Relaxed structures from a DFT study of La on Zr's site in ZrO2 (P21/c)

They can include metastable forms, forms that only their symmetry keeps from distorting, and reference structures, such as a clean host or a free molecule. Many lattices were held, and may come from another functional. Learned potentials proposed many of the starting structures, and made any amorphous part.

A supercell with the defect (1 La, 96 O and 47 Zr atoms, charge -1), relaxed in r2SCAN:
144
Lattice="-4.2917 -10.4497 -5.2508 4.2917 -10.4497 5.2508 -11.1685 5.2249 5.2802" pbc="T T T"
Zr -3.379 -10.227 -3.733
O -4.975 -9.122 -2.737
O -4.51 -11.778 -2.539
O -4.472 -6.612 -2.504
O -2.62 -14.804 -1.822
O -7.793 -9.568 -1.801
O -2.624 -9.55 -1.828
O -2.522 -4.307 -1.809
Zr -6.063 -10.661 -1.517
Zr -6.039 -5.45 -1.505
Zr -3.864 -13.289 -1.149
Zr -8.98 -8.06 -1.088
Zr -3.811 -8.063 -1.095
O -2.158 -12.156 -0.986
O -2.088 -17.403 -0.802
O -7.266 -12.17 -0.798
O -12.379 -6.99 -0.821
O -7.26 -6.958 -0.801
O -2.087 -6.946 -0.809
O -0.236 -19.643 -0.11
O -5.547 -14.416 -0.144
O -10.546 -9.185 -0.101
O -5.409 -9.164 -0.112
O -0.273 -9.158 -0.11
O -10.544 -3.959 -0.1
O -0.223 -3.956 -0.104
O -5.404 -3.947 -0.07
O -4.928 -11.704 0.108
O -10.06 -6.491 0.119
O -4.924 -6.481 0.122
O -3.303 -13.986 0.722
O -8.222 -8.712 0.828
O -3.1 -8.655 0.839
O -13.363 -3.477 0.838
O -8.219 -3.491 0.817
O -3.054 -3.492 0.828
Zr -1.333 -18.074 1.118
Zr -6.482 -12.851 1.102
Zr -11.635 -7.62 1.117
Zr -6.495 -7.613 1.11
Zr -1.34 -7.611 1.107
Zr -11.62 -2.408 1.118
Zr -6.488 -2.394 1.121
Zr -1.327 -2.379 1.102
La -1.373 -12.921 1.152
Zr -4.3 -15.493 1.529
Zr 0.963 -15.494 1.536
Zr -9.398 -10.234 1.542
Zr 0.891 -10.234 1.525
Zr -9.404 -5.013 1.535
Zr -4.267 -5 1.54
Zr 0.912 -5.006 1.527
Zr -4.259 0.219 1.538
Zr -4.273 -10.2 1.553
O -2.515 -16.542 1.819
O -7.67 -11.326 1.827
O -12.79 -6.053 1.769
O -7.675 -6.095 1.823
O -2.534 -6.088 1.815
O -7.671 -0.865 1.818
O -2.547 -0.89 1.829
O -2.545 -11.117 1.87
O -5.831 -14.339 2.534
O -10.97 -9.11 2.513
O -5.856 -9.086 2.535
O -0.665 -9.076 2.53
O -10.969 -3.885 2.53
O -5.846 -3.873 2.536
O -0.675 -3.879 2.504
O -5.837 1.337 2.526
O -0.532 -14.477 2.661
O -5.342 -11.795 2.748
O -10.487 -6.584 2.721
O -0.193 -6.553 2.745
O -5.364 -17.037 2.757
O -10.491 -11.798 2.766
O -5.351 -6.557 2.753
O -10.472 -1.355 2.761
O -5.354 -1.343 2.771
O -0.114 -11.716 2.867
O -3.455 -14.763 3.413
O 1.692 -9.533 3.43
O -3.528 -4.348 3.448
O -8.656 -14.811 3.477
O -8.632 -9.578 3.45
O -3.546 -9.544 3.521
O -8.653 -4.359 3.456
O -8.659 0.853 3.479
Zr -6.927 -15.894 3.749
Zr -12.058 -10.689 3.745
Zr -6.915 -10.671 3.742
Zr -12.064 -5.455 3.735
Zr -6.923 -5.438 3.749
Zr -1.794 -5.449 3.733
Zr -1.78 -10.629 3.758
Zr -12.039 -0.22 3.77
Zr -6.926 -0.223 3.751
Zr -9.834 -13.279 4.183
Zr -4.67 -13.283 4.153
Zr 0.5 -13.287 4.183
Zr -9.815 -8.053 4.158
Zr -4.713 -8.036 4.18
Zr 0.479 -8.048 4.151
Zr -9.842 -2.844 4.178
Zr -4.69 -2.824 4.171
Zr -9.832 2.395 4.174
O -2.938 -12.194 4.43
O -8.065 -6.989 4.442
O -8.102 -1.756 4.449
O -8.099 -12.188 4.457
O 2.219 -12.168 4.46
O -2.972 -6.956 4.462
O -11.277 -9.301 5.111
O -6.264 -9.188 5.168
O -1.108 -9.161 5.156
O -6.266 -3.957 5.16
O -10.82 -6.418 5.295
O -10.915 -11.775 5.414
O -5.764 -11.723 5.379
O -0.636 -11.715 5.417
O -5.776 -6.48 5.397
O -0.631 -6.503 5.368
O -10.914 -1.27 5.4
O -5.787 -1.268 5.392
O -10.907 3.955 5.391
O -9.07 -8.699 6.104
O -3.952 -8.685 6.119
O 1.227 -8.722 6.067
O -9.079 -3.499 6.081
O -3.954 -3.462 6.1
O -9.076 1.747 6.097
Zr -7.351 -7.618 6.388
Zr -2.213 -7.625 6.371
Zr -7.352 -2.404 6.372
Zr -5.114 -10.235 6.795
Zr -5.112 -4.999 6.798
O -8.497 -11.34 7.096
O -8.53 -6.093 7.089
O -3.374 -6.075 7.07
O -8.532 -0.886 7.073
O -6.669 -9.104 7.79
O -6.684 -3.877 7.79
O -6.202 -6.566 8.018
Zr -7.777 -5.435 9.003
